Relaxed point defects in Si2S (Cmcm)

Each is one defect in a periodic cell, named by the atoms that it adds and removes. Nearby atoms may have rearranged, and its site needn't be the most stable one. Unless it was free, the lattice is the bulk crystal's, which may come from another functional.

One interstitial Si atom (S18Si37, charge -1, atomic moments summing to 0.4 μB), loosely relaxed in r2SCAN+rVV10:
55
Lattice="0 0 10.4074 -5.8366 -9.4278 0 5.8366 -9.4278 0" pbc="T T T"
S 0.024 -13.324 0.265
S -1.487 -3.459 0.729
Si -1.943 -8.699 0.84
Si -3.911 -7.406 0.812
Si -0.055 -18.126 0.856
S -3.766 -12.768 0.859
Si -0.024 -7.334 0.901
Si 3.856 -7.335 0.881
Si 1.906 -8.651 0.953
Si 1.358 -12.025 1.321
S 1.941 -15.459 2.521
Si 3.578 -11.595 2.463
S -1.947 -15.395 2.603
Si -3.982 -11.445 2.585
Si -2.041 -10.087 2.632
S -0.014 -5.988 2.63
Si -0.204 -0.805 2.553
Si 0.016 -11.115 2.921
Si 1.964 -9.851 2.898
Si -0.062 -18.108 4.259
S -0.026 -12.749 4.323
Si -2.005 -8.586 4.338
Si -3.952 -7.321 4.296
S -2.053 -3.407 4.276
S 1.908 -3.366 4.314
Si -0.05 -7.253 4.418
Si 3.929 -7.21 4.41
Si 1.97 -8.403 4.583
S 1.9 -15.44 6.038
Si -3.92 -11.46 6.04
Si 3.841 -11.479 5.982
Si -0.017 -11.418 5.973
Si -1.971 -10.13 6.018
Si -0.042 -0.722 6.011
Si 1.934 -10.102 6.122
S -1.838 -15.349 6.161
S -0.078 -5.964 6.183
S -0.029 -12.821 7.572
Si -3.865 -7.395 7.734
S -1.969 -3.389 7.71
Si 0.002 -18.096 7.751
Si -1.911 -8.705 7.791
Si 3.879 -7.356 7.82
S 1.92 -3.355 7.783
Si 0.035 -7.379 7.859
Si 1.974 -8.766 7.981
Si -0.046 -11.657 9.351
S -2.02 -15.462 9.545
S 1.982 -15.528 9.47
Si 3.968 -11.562 9.486
Si -3.893 -11.456 9.522
Si -1.917 -10.206 9.519
Si -0.005 -0.709 9.486
S -0.033 -6.025 9.565
Si 1.91 -10.374 9.8

One interstitial S atom (S19Si36, charge +2), relaxed in r2SCAN+rVV10:
55
Lattice="0 0 10.4074 -5.8366 -9.4278 0 5.8366 -9.4278 0" pbc="T T T"
Si -3.656 -6.995 0.826
Si 0.026 -17.283 0.859
S -0.018 -12.861 0.87
S -5.241 -9.888 0.878
Si 1.902 -8.755 0.877
Si -1.995 -8.698 0.861
Si -0.023 -7.388 0.868
Si 3.643 -7.189 0.908
S -1.929 -3.486 0.866
S 1.895 -3.496 0.868
Si 3.77 -11.651 2.643
Si -0.04 -11.529 2.598
Si -1.99 -10.198 2.601
Si 1.913 -10.215 2.621
S 0.012 -6.064 2.598
S -2.064 -15.365 2.665
S 2.111 -15.281 2.67
Si -3.816 -11.704 2.708
Si -0.027 -1.105 2.867
Si 0.032 -18.072 4.235
S -0.005 -12.844 4.334
Si -1.926 -8.718 4.333
Si 1.946 -8.718 4.343
Si 0.011 -7.384 4.338
Si 3.865 -7.372 4.335
Si -3.816 -7.332 4.303
S 2.091 -3.575 4.424
S -2 -3.5 4.396
S -1.892 -15.512 6.088
S 1.905 -15.475 6.055
Si -3.831 -11.59 6.071
Si 0.008 -11.523 6.072
Si 3.887 -11.525 6.066
Si -1.936 -10.198 6.07
Si 1.956 -10.198 6.075
S 0.002 -6.064 6.073
Si 0.04 -0.757 6.065
S 2.1 -3.579 7.726
S -1.97 -3.483 7.744
S 0.003 -12.842 7.812
Si -1.931 -8.715 7.802
Si 1.94 -8.719 7.811
Si 0.009 -7.382 7.808
Si 3.865 -7.388 7.829
Si -3.818 -7.325 7.812
Si 0.03 -18.082 7.899
Si -0.015 -1.103 9.287
S 2.177 -15.257 9.42
Si -3.81 -11.706 9.442
S -1.972 -15.401 9.524
Si 3.777 -11.641 9.503
Si -1.985 -10.199 9.535
Si 1.917 -10.21 9.535
S 0.052 -6.063 9.547
Si -0.034 -11.53 9.55

One interstitial S atom (S19Si36, charge -2), loosely relaxed in r2SCAN+rVV10:
55
Lattice="0 0 10.4074 -5.8366 -9.4278 0 5.8366 -9.4278 0" pbc="T T T"
Si 0.249 -7.195 0.794
Si 3.663 -7.195 0.784
Si -0.135 -18.007 0.88
S -0.007 -12.83 0.891
Si -1.809 -8.589 0.897
Si -3.887 -7.443 0.88
S -1.954 -3.401 0.888
S 1.931 -3.289 0.889
Si 1.945 -8.816 1.046
S 1.946 -15.495 2.615
S -1.899 -15.427 2.643
Si -3.915 -11.42 2.624
Si -1.949 -10.143 2.584
S -0.028 -5.993 2.642
Si -0.044 -0.705 2.576
Si -0.052 -11.546 2.669
Si 3.896 -11.538 2.659
Si 1.916 -10.319 2.726
Si -0.011 -18.125 4.348
Si -1.94 -8.7 4.35
Si 1.941 -8.699 4.343
Si -3.892 -7.379 4.347
Si -0.003 -7.355 4.304
Si 3.888 -7.358 4.303
S 1.931 -3.423 4.294
S -0.02 -12.852 4.422
S -1.935 -3.42 4.411
S -1.978 -15.464 6.025
Si -3.883 -11.572 6.05
Si -1.969 -10.234 6.045
S 0.018 -6.035 6.03
Si 0.043 -0.806 6.041
S 1.945 -15.476 6.085
Si 0.029 -11.463 6.114
Si 3.882 -11.466 6.107
Si 1.96 -10.069 6.177
Si 0.024 -18.175 7.746
Si 3.997 -7.351 7.749
S 0.012 -12.791 7.838
Si -1.952 -8.751 7.754
Si -3.881 -7.398 7.812
Si -0.086 -7.363 7.752
S -1.946 -3.362 7.837
Si 1.959 -8.551 7.941
S 1.951 -3.387 7.852
S -1.151 -15.606 9.377
S -0.786 -6.219 9.398
S 1.956 -15.527 9.55
Si -0.001 -11.464 9.577
Si 3.889 -11.464 9.574
Si -3.892 -11.409 9.558
Si -1.924 -10.109 9.591
Si 1.946 -10.138 9.604
Si -0.023 -0.679 9.581
S 1.955 -6.155 10.284

One interstitial S atom (S19Si36, charge -4), loosely relaxed in r2SCAN+rVV10:
55
Lattice="0 0 10.4074 -5.8366 -9.4278 0 5.8366 -9.4278 0" pbc="T T T"
S -4.192 -10.2 0.844
Si -0.342 -17.972 0.879
S 0.072 -12.801 0.867
Si -2.109 -8.742 0.856
Si 1.845 -8.617 0.87
Si -0.16 -7.428 0.865
Si -4.068 -7.338 0.874
Si 3.689 -7.17 0.885
S 2.009 -3.782 0.856
S -1.924 -3.364 0.874
Si 0.073 -0.745 2.545
S 1.923 -15.43 2.645
Si -3.923 -11.768 2.641
Si 0.033 -11.435 2.602
Si 3.939 -11.43 2.613
Si -2.001 -10.269 2.604
Si 1.977 -10.108 2.592
S -0.069 -6.062 2.601
S -2.053 -15.337 2.692
Si -0.024 -18.167 4.304
S 0.073 -12.783 4.339
Si -1.967 -8.768 4.31
Si 1.946 -8.646 4.332
Si -3.915 -7.408 4.326
Si -0.056 -7.389 4.34
S -1.954 -3.366 4.343
Si 3.902 -7.323 4.359
S 2.056 -3.65 4.429
S 1.931 -15.5 6.071
S -1.952 -15.407 6.09
Si -3.843 -11.666 6.067
Si 0.048 -11.437 6.067
Si 3.947 -11.447 6.074
Si -1.968 -10.222 6.066
Si 1.996 -10.114 6.073
S -0.049 -6.024 6.065
Si 0.106 -0.784 6.069
S 2.089 -3.64 7.714
Si -0.035 -18.173 7.835
S 0.122 -12.783 7.799
Si -1.972 -8.753 7.812
Si 1.942 -8.65 7.819
Si -3.929 -7.408 7.818
Si -0.059 -7.385 7.789
Si 3.895 -7.329 7.818
S -1.913 -3.36 7.81
S 1.883 -15.435 9.501
S -2.09 -15.338 9.49
Si -3.866 -11.744 9.505
Si 0.079 -11.44 9.542
Si 3.964 -11.431 9.54
Si -1.941 -10.253 9.509
S -0.117 -6.064 9.527
Si 2.013 -10.113 9.559
Si 0.08 -0.736 9.599

One interstitial S atom (S19Si36, charge +1, atomic moments summing to 0.4 μB), loosely relaxed in r2SCAN+rVV10:
55
Lattice="0 0 10.4074 -5.8366 -9.4278 0 5.8366 -9.4278 0" pbc="T T T"
Si -3.688 -6.979 0.846
Si 0.029 -17.244 0.855
S -0.012 -12.856 0.868
S -5.28 -9.855 0.874
Si -2.023 -8.695 0.862
Si 1.941 -8.737 0.875
Si -0.024 -7.423 0.869
Si 3.679 -7.146 0.886
S -1.935 -3.501 0.869
S 1.916 -3.517 0.868
Si 3.782 -11.662 2.649
Si -0.035 -11.517 2.593
Si -2.001 -10.206 2.595
Si 1.929 -10.212 2.611
S 0.019 -6.09 2.595
S -2.137 -15.336 2.675
S 2.216 -15.254 2.69
Si -3.824 -11.728 2.711
Si -0.012 -1.135 2.85
Si 0.033 -18.083 4.168
S 0.002 -12.833 4.33
Si -1.938 -8.724 4.33
Si 1.957 -8.723 4.341
Si 0.01 -7.406 4.333
Si 3.872 -7.368 4.304
Si -3.824 -7.325 4.284
S 2.106 -3.582 4.439
S -2.011 -3.497 4.414
S -1.861 -15.534 6.082
S 1.888 -15.498 6.06
Si -3.849 -11.578 6.071
Si 0.011 -11.517 6.073
Si 3.906 -11.504 6.07
Si -1.94 -10.202 6.068
Si 1.962 -10.197 6.078
S -0.003 -6.085 6.072
Si 0.041 -0.703 6.067
S 2.119 -3.589 7.705
S -1.98 -3.482 7.734
S 0.011 -12.835 7.815
Si -1.942 -8.725 7.805
Si 1.952 -8.721 7.813
Si 0.006 -7.405 7.811
Si -3.827 -7.325 7.839
Si 3.87 -7.371 7.855
Si 0.03 -18.089 7.969
Si -0.001 -1.133 9.301
S 2.227 -15.246 9.422
Si -3.817 -11.735 9.434
S -2.123 -15.345 9.494
Si 3.791 -11.652 9.504
Si -1.998 -10.209 9.541
Si 1.932 -10.21 9.542
Si -0.03 -11.517 9.552
S 0.024 -6.091 9.551

One interstitial S atom (S19Si36, charge -1, atomic moments summing to 0.5 μB), relaxed in r2SCAN+rVV10:
55
Lattice="0 0 10.4074 -5.8366 -9.4278 0 5.8366 -9.4278 0" pbc="T T T"
S 1.944 -6.321 0.001
Si 0.096 -7.223 0.834
Si 3.793 -7.217 0.832
Si -0.073 -18.059 0.881
S 0.019 -12.809 0.887
Si 1.943 -8.764 0.941
Si -1.88 -8.635 0.889
Si -3.894 -7.407 0.88
S -1.971 -3.382 0.883
S 1.941 -3.337 0.873
S 1.942 -15.479 2.612
Si -3.902 -11.469 2.618
Si -0.016 -11.506 2.644
Si 3.888 -11.506 2.639
Si -1.947 -10.161 2.593
Si -0.019 -0.73 2.588
S -1.852 -15.431 2.661
Si 1.935 -10.216 2.695
S -0.093 -6.003 2.659
Si 0.004 -18.137 4.35
Si -3.892 -7.373 4.342
Si -0.026 -7.355 4.333
Si 3.915 -7.356 4.335
S 1.938 -3.445 4.302
S 0.03 -12.82 4.388
Si -1.952 -8.708 4.352
Si 1.944 -8.655 4.357
S -1.98 -3.394 4.385
S -1.926 -15.452 6.05
Si -1.97 -10.239 6.048
Si 0.035 -0.811 6.046
S 1.947 -15.479 6.083
Si -3.887 -11.58 6.053
Si 0.031 -11.46 6.101
Si 3.87 -11.461 6.097
S -0.012 -6.027 6.053
Si 1.952 -10.061 6.163
Si 0.024 -18.176 7.752
S 0.019 -12.798 7.821
Si -1.961 -8.75 7.756
Si -3.887 -7.396 7.809
Si -0.1 -7.348 7.777
Si 4.001 -7.341 7.776
S -1.958 -3.368 7.819
S 1.95 -3.406 7.847
Si 1.952 -8.539 7.915
S -1.22 -15.538 9.42
S -0.726 -6.127 9.42
S 1.949 -15.516 9.545
Si 0.004 -11.473 9.558
Si 3.888 -11.473 9.555
Si -3.89 -11.444 9.55
Si -1.93 -10.133 9.569
Si 1.947 -10.146 9.55
Si -0.014 -0.705 9.564

Si in place of one S atom (S17Si37, charge -2), loosely relaxed in r2SCAN+rVV10:
54
Lattice="0 0 10.4074 -5.8366 -9.4278 0 5.8366 -9.4278 0" pbc="T T T"
Si -1.953 -8.707 0.848
Si -3.89 -7.331 0.84
Si -0.007 -18.077 0.861
Si -0.015 -13.288 0.857
Si 1.932 -8.715 0.872
Si -0.008 -7.382 0.861
Si 3.87 -7.34 0.878
S -1.934 -3.355 0.864
S 1.93 -3.348 0.855
Si -0.027 -11.664 2.532
S -1.954 -15.451 2.621
S 1.904 -15.43 2.576
Si -3.891 -11.444 2.585
Si 3.861 -11.447 2.599
Si -1.897 -10.197 2.589
Si 1.873 -10.197 2.618
S -0.004 -6.038 2.589
Si -0.019 -0.71 2.592
Si -0.003 -18.096 4.34
Si -1.936 -8.699 4.314
Si 1.952 -8.696 4.33
Si -3.875 -7.364 4.309
Si 0.005 -7.372 4.328
S -1.948 -3.369 4.326
S 1.928 -3.364 4.317
S -0.064 -12.85 4.378
Si 3.874 -7.366 4.369
S 1.946 -15.446 6.033
S -1.964 -15.452 6.095
Si -3.886 -11.466 6.058
Si -0.005 -11.521 6.061
Si 3.879 -11.471 6.069
Si -1.923 -10.16 6.061
Si 1.916 -10.165 6.067
S -0.001 -6.035 6.062
Si -0.005 -0.727 6.064
S 0.05 -12.846 7.747
Si -0.009 -18.097 7.789
Si -1.967 -8.688 7.795
Si 1.922 -8.706 7.815
Si -3.889 -7.362 7.757
Si -0.015 -7.373 7.795
Si 3.86 -7.369 7.819
S -1.934 -3.371 7.809
S 1.944 -3.366 7.799
S 1.936 -15.444 9.504
Si 3.881 -11.452 9.54
Si -3.871 -11.441 9.526
Si -1.886 -10.187 9.509
Si 1.884 -10.207 9.537
S -0.005 -6.042 9.537
Si 0.006 -0.71 9.538
S -1.927 -15.436 9.553
Si 0.009 -11.665 9.594

Si in place of one S atom (S17Si37, charge +1, atomic moments summing to 0.4 μB), loosely relaxed in r2SCAN+rVV10:
54
Lattice="0 0 10.4074 -5.8366 -9.4278 0 5.8366 -9.4278 0" pbc="T T T"
Si -0.019 -18.148 0.861
Si 0.884 -12.769 0.863
S 3.233 -12.689 0.866
Si -1.907 -8.754 0.865
Si 1.929 -8.643 0.86
Si -3.88 -7.447 0.863
Si -0.027 -7.335 0.863
Si 3.901 -7.348 0.86
S 1.965 -3.468 0.864
S 1.934 -15.532 2.583
S -1.9 -15.438 2.583
Si -3.875 -11.566 2.6
Si -1.902 -10.259 2.588
S -0.058 -5.996 2.585
Si -0.003 -0.813 2.563
Si 0.113 -11.521 2.736
Si 3.782 -11.404 2.705
Si 1.91 -10.011 2.685
Si -0.038 -18.176 4.313
Si -1.936 -8.738 4.31
Si -3.905 -7.452 4.323
Si -0.068 -7.292 4.346
Si 3.92 -7.312 4.339
S -2.01 -3.387 4.339
S 1.943 -3.448 4.34
S 0.076 -12.853 4.417
Si 1.919 -8.535 4.402
S 1.944 -15.57 6.069
S -1.806 -15.407 6.062
Si -3.895 -11.538 6.067
Si 0.011 -11.477 6.069
Si 3.849 -11.476 6.065
Si -1.957 -10.196 6.066
Si 1.931 -10.104 6.068
S -0.145 -5.962 6.07
Si -0.009 -0.782 6.069
S 0.053 -12.853 7.718
Si 1.944 -8.527 7.731
Si -0.026 -18.175 7.822
Si -1.921 -8.745 7.825
Si -3.889 -7.455 7.813
Si -0.053 -7.296 7.792
Si 3.938 -7.304 7.789
S -2.022 -3.392 7.793
S 1.943 -3.448 7.794
Si 0.119 -11.518 9.395
Si 3.786 -11.412 9.43
Si 1.925 -10.009 9.441
S 1.952 -15.534 9.547
S -1.889 -15.433 9.549
Si -3.867 -11.566 9.535
S -0.056 -5.996 9.549
Si -1.892 -10.262 9.552
Si 0.001 -0.818 9.568

Si in place of one S atom (S17Si37, charge -1, atomic moments summing to 0.3 μB), relaxed in r2SCAN+rVV10:
54
Lattice="0 0 10.4074 -5.8366 -9.4278 0 5.8366 -9.4278 0" pbc="T T T"
Si -0.007 -18.098 0.859
Si -0.021 -13.199 0.859
Si -1.938 -8.712 0.855
Si 1.925 -8.715 0.864
Si -3.882 -7.366 0.854
Si -0.006 -7.37 0.859
Si 3.869 -7.368 0.866
S -1.971 -3.371 0.858
S 1.96 -3.368 0.86
S -1.958 -15.469 2.604
S 1.948 -15.468 2.593
Si -0.01 -11.605 2.573
Si -3.88 -11.465 2.597
Si 3.864 -11.467 2.596
Si -1.906 -10.185 2.605
Si 1.891 -10.188 2.616
S -0.005 -6.031 2.589
Si -0.009 -0.735 2.588
Si -0.002 -18.106 4.327
Si -1.941 -8.685 4.323
Si 1.941 -8.68 4.327
Si -3.879 -7.366 4.331
Si -0.002 -7.352 4.332
Si 3.878 -7.363 4.345
S -1.948 -3.379 4.327
S 1.927 -3.375 4.329
S -0.036 -12.827 4.387
S -1.949 -15.458 6.069
S 1.937 -15.455 6.058
Si -3.889 -11.478 6.065
Si -0.007 -11.5 6.064
Si 3.878 -11.48 6.062
Si -1.939 -10.158 6.067
Si 1.928 -10.162 6.059
S -0.003 -6.017 6.063
Si -0.006 -0.734 6.062
S 0.02 -12.828 7.74
Si -0.012 -18.106 7.798
Si -1.954 -8.676 7.799
Si 1.927 -8.69 7.804
Si -3.892 -7.361 7.782
Si -0.009 -7.352 7.794
Si 3.865 -7.368 7.796
S -1.938 -3.377 7.798
S 1.936 -3.377 7.8
S -1.96 -15.471 9.533
S 1.946 -15.467 9.524
Si -3.877 -11.464 9.53
Si 3.869 -11.467 9.53
Si -1.904 -10.184 9.51
Si 1.893 -10.189 9.522
S -0.002 -6.031 9.537
Si -0.004 -0.734 9.536
Si -0.004 -11.605 9.553

S in place of one Si atom (S19Si35, charge -2), loosely relaxed in r2SCAN+rVV10:
54
Lattice="0 0 10.4074 -5.8366 -9.4278 0 5.8366 -9.4278 0" pbc="T T T"
Si 1.929 -8.894 0.835
Si 0.022 -18.158 0.869
S 0.002 -12.829 0.852
Si -1.856 -8.835 0.874
Si -3.806 -7.403 0.864
Si 3.839 -7.422 0.851
S -1.948 -3.417 0.858
S 1.95 -3.41 0.861
S 0.057 -7.851 1.152
S -1.994 -15.507 2.572
S 1.905 -15.497 2.583
Si 3.906 -11.552 2.63
Si -3.884 -11.548 2.632
Si 0.013 -11.513 2.609
Si 0.01 -0.788 2.604
Si -1.959 -10.227 2.654
Si 1.988 -10.233 2.654
S -0.175 -5.577 2.895
Si -0.042 -7.093 4.247
Si -0.014 -18.133 4.32
S 0.006 -12.843 4.347
Si -1.88 -8.624 4.293
Si 1.84 -8.611 4.277
Si -3.888 -7.402 4.32
Si 3.853 -7.408 4.318
S -1.918 -3.396 4.396
S 1.946 -3.407 4.387
S -1.935 -15.504 6.058
S 1.932 -15.501 6.063
Si -0.008 -11.47 6.052
Si -3.856 -11.448 6.067
Si 3.834 -11.432 6.069
Si -1.923 -10.089 6.053
Si 1.893 -10.071 6.051
S -0.009 -5.978 6.072
Si -0.009 -0.744 6.068
Si 0.002 -18.128 7.809
S -0.005 -12.846 7.757
Si -1.859 -8.616 7.811
Si 1.853 -8.612 7.815
Si -3.868 -7.401 7.806
Si 3.869 -7.405 7.802
S -1.919 -3.396 7.75
S 1.975 -3.373 7.777
Si 0 -7.098 7.895
S 0.006 -5.693 9.332
Si 1.966 -10.23 9.432
S -1.929 -15.505 9.544
S 1.955 -15.498 9.548
Si -3.866 -11.508 9.53
Si 0.013 -11.526 9.498
Si 3.906 -11.54 9.505
Si -1.918 -10.188 9.473
Si 0.011 -0.775 9.533

S in place of one Si atom (S19Si35, charge -4), loosely relaxed in r2SCAN+rVV10:
54
Lattice="0 0 10.4074 -5.8366 -9.4278 0 5.8366 -9.4278 0" pbc="T T T"
Si -0.887 -7.85 0.629
S -0.034 -12.751 0.84
Si -3.323 -7.82 0.773
Si 0.34 -18.177 0.874
Si 2.363 -8.874 0.871
Si 4.245 -7.463 0.867
S -2.046 -3.404 0.869
S 1.974 -3.375 0.854
S 1.133 -7.235 1.394
Si -1.938 -9.889 2.231
S 1.817 -15.743 2.492
Si -0.093 -11.371 2.545
S -1.787 -15.532 2.59
Si -3.735 -11.449 2.583
Si 0.054 -0.827 2.586
Si 3.905 -11.561 2.662
Si 1.991 -10.239 2.654
S -0.703 -5.79 2.921
Si 1.758 -8.553 4.214
Si -0.057 -18.209 4.337
S -0.038 -12.759 4.285
Si -2.022 -8.755 4.27
Si -3.953 -7.435 4.295
Si 3.841 -7.439 4.305
S 1.951 -3.445 4.294
Si -0.262 -7.188 4.354
S -1.967 -3.422 4.428
S 1.857 -15.52 6.036
Si -0.091 -11.455 6.033
Si -2.073 -10.233 6.005
Si 1.812 -10.038 6.011
S -1.959 -15.54 6.059
Si -3.958 -11.603 6.05
Si 3.744 -11.443 6.082
Si -0.082 -0.831 6.073
S -0.075 -6.011 6.163
Si -0.045 -18.201 7.798
S -0.078 -12.725 7.811
Si -2.045 -8.828 7.786
Si 1.815 -8.63 7.826
Si -3.936 -7.436 7.765
Si -0.214 -7.382 7.801
Si 3.849 -7.439 7.804
S -2.029 -3.381 7.796
S 1.947 -3.427 7.826
S -1.902 -15.554 9.549
Si 3.826 -11.486 9.537
Si -3.774 -11.419 9.539
Si 1.88 -10.184 9.498
S -0.6 -6.17 9.465
S 1.804 -15.721 9.568
Si -0.191 -11.345 9.559
Si 0.005 -0.811 9.561
Si -2.001 -9.785 9.907

S in place of one Si atom (S19Si35, charge +1, atomic moments summing to 0.4 μB), loosely relaxed in r2SCAN+rVV10:
54
Lattice="0 0 10.4074 -5.8366 -9.4278 0 5.8366 -9.4278 0" pbc="T T T"
S 0.119 -18.334 0.827
S 0.012 -12.811 0.859
Si -1.919 -8.717 0.852
Si 1.902 -8.649 0.862
Si -3.776 -7.317 0.857
Si -0.033 -7.325 0.852
Si 3.718 -7.159 0.913
S -1.952 -3.387 0.851
S 1.957 -3.412 0.85
S 1.816 -15.487 2.556
Si -3.833 -11.524 2.587
Si 0.033 -11.492 2.595
Si 3.882 -11.475 2.569
Si -1.916 -10.174 2.601
Si 1.953 -10.134 2.589
S -0.049 -6.008 2.587
Si 0.057 -0.781 2.592
S -2.058 -15.323 2.652
Si -0.017 -18.078 4.286
S 0.015 -12.815 4.33
Si -1.937 -8.679 4.324
Si 1.942 -8.657 4.329
Si -3.888 -7.374 4.335
Si -0.005 -7.334 4.322
Si 3.865 -7.305 4.332
S -1.915 -3.362 4.306
S 1.946 -3.399 4.331
Si -0.009 -0.725 6.049
S 1.95 -15.459 6.059
S -1.931 -15.441 6.087
Si -3.889 -11.488 6.054
Si 0.01 -11.488 6.063
Si 3.885 -11.472 6.056
Si -1.943 -10.167 6.058
Si 1.945 -10.145 6.062
S -0.009 -6.015 6.058
Si -0.013 -18.087 7.814
S 0.023 -12.813 7.798
Si -1.932 -8.68 7.792
Si 1.942 -8.66 7.799
Si -3.885 -7.378 7.778
Si -0.002 -7.334 7.796
Si 3.874 -7.325 7.829
S -1.911 -3.366 7.8
S 1.971 -3.418 7.765
S -1.99 -15.377 9.54
Si -3.823 -11.542 9.506
Si 0.039 -11.489 9.533
Si 3.888 -11.481 9.538
Si -1.914 -10.179 9.512
Si 1.961 -10.132 9.539
S -0.037 -6.004 9.528
Si 0.071 -0.802 9.494
S 1.824 -15.494 9.559

S in place of one Si atom (S19Si35, charge -1, atomic moments summing to 0.6 μB), loosely relaxed in r2SCAN+rVV10:
54
Lattice="0 0 10.4074 -5.8366 -9.4278 0 5.8366 -9.4278 0" pbc="T T T"
Si 0.007 -18.141 0.865
S -0.001 -12.837 0.865
Si -1.88 -8.817 0.873
Si 1.902 -8.831 0.851
S 0.017 -7.716 0.868
Si -3.826 -7.385 0.868
Si 3.838 -7.389 0.861
S -1.955 -3.405 0.862
S 1.954 -3.404 0.871
S -1.982 -15.487 2.586
S 1.929 -15.484 2.591
Si -3.887 -11.521 2.621
Si 0.002 -11.533 2.624
Si 3.889 -11.516 2.609
Si 0.002 -0.768 2.602
Si -1.939 -10.208 2.659
Si 1.941 -10.206 2.651
S -0.106 -5.689 2.904
Si -0.009 -18.124 4.328
Si -1.896 -8.642 4.33
Si 1.872 -8.631 4.316
Si -3.885 -7.389 4.328
Si 3.865 -7.389 4.328
Si -0.025 -7.175 4.301
S 0.005 -12.857 4.357
S -1.952 -3.388 4.358
S 1.969 -3.39 4.371
S -1.941 -15.49 6.068
S 1.943 -15.489 6.069
Si -3.863 -11.46 6.074
Si -0.001 -11.496 6.069
Si 3.857 -11.456 6.065
Si -1.92 -10.122 6.074
Si 1.914 -10.117 6.062
S 0.003 -5.985 6.078
Si -0.002 -0.745 6.069
Si 0.007 -18.124 7.81
S -0.006 -12.86 7.78
Si -1.882 -8.639 7.82
Si 1.896 -8.645 7.813
Si -3.869 -7.387 7.809
Si 3.884 -7.389 7.808
Si 0.016 -7.194 7.841
S -1.962 -3.395 7.765
S 1.955 -3.388 7.785
S 0.067 -5.712 9.256
S -1.935 -15.485 9.547
S 1.977 -15.483 9.55
Si -3.884 -11.515 9.533
Si 0.002 -11.535 9.513
Si 3.895 -11.527 9.516
Si -1.934 -10.205 9.491
Si 1.948 -10.22 9.474
Si 0.002 -0.768 9.535

S in place of one Si atom (S41Si79, charge +2), relaxed in r2SCAN+rVV10:
120
Lattice="0 0 -13.8765 9.7276 -9.4278 -6.9383 -9.7276 -9.4278 -6.9383" pbc="T T T"
S 0 -18.184 -26.889
S -1.853 -15.505 -25.177
S 1.853 -15.506 -25.177
Si 0 -18.096 -23.427
Si -1.969 -16.82 -23.393
Si 1.969 -16.82 -23.393
S -1.945 -15.467 -21.693
S 1.945 -15.467 -21.693
Si -3.867 -11.518 -21.689
Si 0 -11.503 -21.682
Si 3.867 -11.518 -21.689
S -3.904 -12.835 -19.952
S 3.904 -12.835 -19.952
Si 0 -18.09 -19.95
Si -1.958 -16.792 -19.949
Si 1.957 -16.792 -19.949
S 0 -12.831 -19.95
Si -5.796 -8.746 -19.949
Si -1.947 -8.695 -19.949
Si 1.947 -8.695 -19.949
Si 5.795 -8.745 -19.948
S -1.944 -15.467 -18.204
S 1.944 -15.467 -18.205
Si -3.866 -11.519 -18.215
Si 0.001 -11.505 -18.218
Si 3.867 -11.519 -18.214
Si -5.814 -10.197 -18.193
Si -1.94 -10.18 -18.212
Si 1.941 -10.18 -18.212
Si 5.815 -10.196 -18.193
S -3.916 -6.033 -18.212
S 0 -6.041 -18.215
S 3.916 -6.032 -18.211
Si -0.001 -18.097 -16.473
Si -1.968 -16.82 -16.505
Si 1.966 -16.82 -16.505
S -3.909 -12.832 -16.474
S 0 -12.825 -16.477
S 3.909 -12.831 -16.474
Si -5.813 -8.693 -16.477
Si -1.939 -8.69 -16.482
Si 1.939 -8.689 -16.482
Si 5.813 -8.693 -16.476
Si -3.874 -7.363 -16.476
Si 0 -7.367 -16.48
Si 3.874 -7.362 -16.476
S -1.853 -15.509 -14.717
S 1.852 -15.509 -14.717
Si -3.882 -11.498 -14.745
Si 0 -11.492 -14.747
Si 3.883 -11.498 -14.745
Si -5.829 -10.179 -14.74
Si -1.944 -10.175 -14.745
Si 1.944 -10.174 -14.745
Si 5.83 -10.179 -14.739
S -3.891 -6.04 -14.746
S 0 -6.045 -14.746
S 3.892 -6.04 -14.746
Si -1.978 -2.075 -14.729
Si 1.977 -2.075 -14.729
Si -2.091 -16.739 -13.009
Si 2.091 -16.739 -13.008
S -3.904 -12.823 -13.011
S 0 -12.817 -13.01
S 3.903 -12.823 -13.011
Si -5.829 -8.683 -13.012
Si -1.943 -8.688 -13.012
Si 1.943 -8.688 -13.012
Si 5.828 -8.683 -13.012
Si -3.882 -7.366 -13.01
Si 0 -7.37 -13.011
Si 3.881 -7.366 -13.01
S -1.934 -3.401 -13.013
S 1.934 -3.402 -13.013
Si -3.883 -11.497 -11.28
Si 0 -11.49 -11.277
Si 3.883 -11.497 -11.279
Si -5.83 -10.178 -11.282
Si -1.945 -10.173 -11.276
Si 1.944 -10.173 -11.276
Si 5.83 -10.178 -11.282
S -3.891 -6.04 -11.275
S 0 -6.046 -11.276
S 3.891 -6.04 -11.275
Si -1.976 -2.076 -11.297
Si 1.977 -2.076 -11.297
Si 0 -0.757 -11.26
S -3.911 -12.833 -9.551
S 3.91 -12.832 -9.55
S -1.883 -3.369 -9.558
S 1.882 -3.37 -9.558
S 0 -12.822 -9.545
Si -5.814 -8.691 -9.547
Si -1.941 -8.689 -9.541
Si 1.94 -8.689 -9.541
Si 5.813 -8.691 -9.547
Si -3.875 -7.362 -9.543
Si -0.001 -7.367 -9.54
Si 3.874 -7.362 -9.543
Si -5.814 -10.194 -7.829
Si -1.941 -10.179 -7.808
Si 1.941 -10.179 -7.808
Si 5.814 -10.193 -7.829
S -3.916 -6.034 -7.808
S 0 -6.042 -7.806
S 3.916 -6.034 -7.808
Si -1.949 -2.055 -7.806
Si 1.949 -2.056 -7.806
Si 0 -0.747 -7.808
Si -0.001 -7.363 -6.071
Si -3.88 -7.344 -6.07
Si 3.879 -7.343 -6.07
S -1.935 -3.383 -6.074
S 1.934 -3.383 -6.074
Si -1.949 -2.056 -4.343
Si 1.949 -2.056 -4.343
Si 0 -0.748 -4.337
S -1.884 -3.37 -2.59
S 1.883 -3.37 -2.59
Si 0 -0.758 -0.885
